Relaxed structures: Cs5Sr2Sb3

Films of Cs5Sr2Sb3 with (100) faces were cut to different thicknesses. Each has the bulk's composition, and bare surfaces. Indices refer to the conventional cell of the ordered crystal (I4/mmm). The in-plane lattice was held at the bulk's, and all atoms relaxed.

Cs5Sr2Sb3 (I4/mmm), relaxed in PBEsol (VASP):
{"group": "I4/mmm", "cell": {"a": 5.864, "c": 27.199}, "sites": [["Cs", "2b", 0, 0, 0.5], ["Cs", "8g", 0, 0.5, 0.0977], ["Sb", "2a", 0, 0, 0], ["Sb", "4e", 0, 0, 0.31], ["Sr", "4d", 0, 0.5, 0.25]]}

Cs5Sr2Sb3 (I4/mmm), relaxed in AM05 (SIESTA):
{"group": "I4/mmm", "cell": {"a": 5.915, "c": 27.417}, "sites": [["Cs", "2b", 0, 0, 0.5], ["Cs", "8g", 0, 0.5, 0.0975], ["Sb", "2a", 0, 0, 0], ["Sb", "4e", 0, 0, 0.3098], ["Sr", "4d", 0, 0.5, 0.25]]}

The (100) surface of Cs5Sr2Sb3 (I4/mmm), 5.9 Å film, relaxed in PBEsol (VASP):
20
Lattice="27.199 0 0 0 5.8637 0 0 0 15.9318" pbc="T T F"
Cs 0 2.932 3.229
Cs 3.663 0 4.428
Cs 23.536 0 4.428
Sb 0 0 5.513
Sb 5.607 2.932 6.15
Sb 21.592 2.932 6.15
Sr 6.948 0 6.718
Sr 20.251 0 6.718
Cs 2.002 2.932 7.262
Cs 25.197 2.932 7.262
Cs 11.598 0 8.67
Cs 15.602 0 8.67
Sr 6.652 2.932 9.214
Sr 20.547 2.932 9.214
Sb 7.992 0 9.782
Sb 19.207 0 9.782
Sb 13.6 2.932 10.419
Cs 9.936 2.932 11.503
Cs 17.263 2.932 11.503
Cs 13.6 0 12.703

The (100) surface of Cs5Sr2Sb3 (I4/mmm), 8.8 Å film, relaxed in PBEsol (VASP):
30
Lattice="27.199 0 0 0 5.8637 0 0 0 18.8636" pbc="T T F"
Cs 3.046 0 5.695
Cs 11.441 0 5.711
Cs 15.758 0 5.711
Cs 24.153 0 5.695
Sb 5.344 2.932 6.514
Sb 21.855 2.932 6.514
Sb 13.6 2.932 6.662
Sr 6.83 0 6.761
Sr 20.369 0 6.761
Cs 0 2.932 7.044
Sb 0 0 9.432
Sb 8.617 0 9.432
Cs 13.6 0 9.432
Sb 18.582 0 9.432
Cs 3.017 2.932 9.432
Sr 7.028 2.932 9.432
Cs 11.026 2.932 9.432
Cs 16.173 2.932 9.432
Sr 20.171 2.932 9.432
Cs 24.182 2.932 9.432
Cs 0 2.932 11.819
Sr 6.83 0 12.103
Sr 20.369 0 12.103
Sb 13.6 2.932 12.202
Sb 5.344 2.932 12.349
Sb 21.855 2.932 12.349
Cs 3.046 0 13.169
Cs 11.441 0 13.153
Cs 15.758 0 13.153
Cs 24.153 0 13.169

The (100) surface of Cs5Sr2Sb3 (I4/mmm), 11.7 Å film, relaxed in PBEsol (VASP):
40
Lattice="27.199 0 0 0 5.8637 0 0 0 21.7955" pbc="T T F"
Cs 3.134 0 5.614
Cs 24.065 0 5.614
Cs 0 2.932 5.88
Cs 11.392 0 6.315
Cs 15.807 0 6.315
Sb 5.436 2.932 6.495
Sb 21.763 2.932 6.495
Sr 6.862 0 6.821
Sr 20.337 0 6.821
Sb 13.6 2.932 7.438
Sb 0 0 8.163
Cs 2.605 2.932 8.957
Cs 24.594 2.932 8.957
Sr 6.889 2.932 9.488
Sr 20.31 2.932 9.488
Sb 8.579 0 9.551
Sb 18.62 0 9.551
Cs 13.6 0 9.802
Cs 10.924 2.932 10.028
Cs 16.275 2.932 10.028
Cs 2.676 0 11.767
Cs 24.523 0 11.767
Cs 0 2.932 11.993
Sb 5.021 2.932 12.245
Sb 22.178 2.932 12.245
Sr 6.71 0 12.308
Sr 20.489 0 12.308
Cs 10.995 0 12.838
Cs 16.204 0 12.838
Sb 13.6 2.932 13.633
Sb 0 0 14.358
Sr 6.737 2.932 14.975
Sr 20.462 2.932 14.975
Sb 8.163 0 15.301
Sb 19.036 0 15.301
Cs 2.208 2.932 15.481
Cs 24.991 2.932 15.481
Cs 13.6 0 15.915
Cs 10.465 2.932 16.181
Cs 16.734 2.932 16.181

The (100) surface of Cs5Sr2Sb3 (I4/mmm), 11.7 Å film, relaxed in AM05 (SIESTA):
40
Lattice="27.4163 0 0 0 5.9149 0 0 0 21.7955" pbc="T T F"
Cs 3.16 0 5.547
Cs 24.257 0 5.547
Cs 0 2.957 5.773
Cs 11.474 0 6.264
Cs 15.943 0 6.264
Sb 5.493 2.957 6.462
Sb 21.924 2.957 6.462
Sr 6.853 0 6.86
Sr 20.563 0 6.86
Sb 13.708 2.957 7.344
Sb 0 0 8.018
Cs 2.608 2.957 8.909
Cs 24.809 2.957 8.909
Sb 8.643 0 9.546
Sb 18.773 0 9.546
Sr 6.929 2.957 9.483
Sr 20.487 2.957 9.483
Cs 13.708 0 9.747
Cs 11.005 2.957 9.936
Cs 16.411 2.957 9.936
Cs 2.703 0 11.859
Cs 24.714 0 11.859
Cs 0 2.957 12.048
Sb 5.065 2.957 12.25
Sb 22.351 2.957 12.25
Sr 6.779 0 12.312
Sr 20.637 0 12.312
Cs 11.1 0 12.886
Cs 16.316 0 12.886
Sb 13.708 2.957 13.777
Sb 0 0 14.452
Sr 6.855 2.957 14.936
Sr 20.561 2.957 14.936
Sb 8.216 0 15.334
Sb 19.201 0 15.334
Cs 2.235 2.957 15.532
Cs 25.182 2.957 15.532
Cs 13.708 0 16.023
Cs 10.549 2.957 16.248
Cs 16.868 2.957 16.248
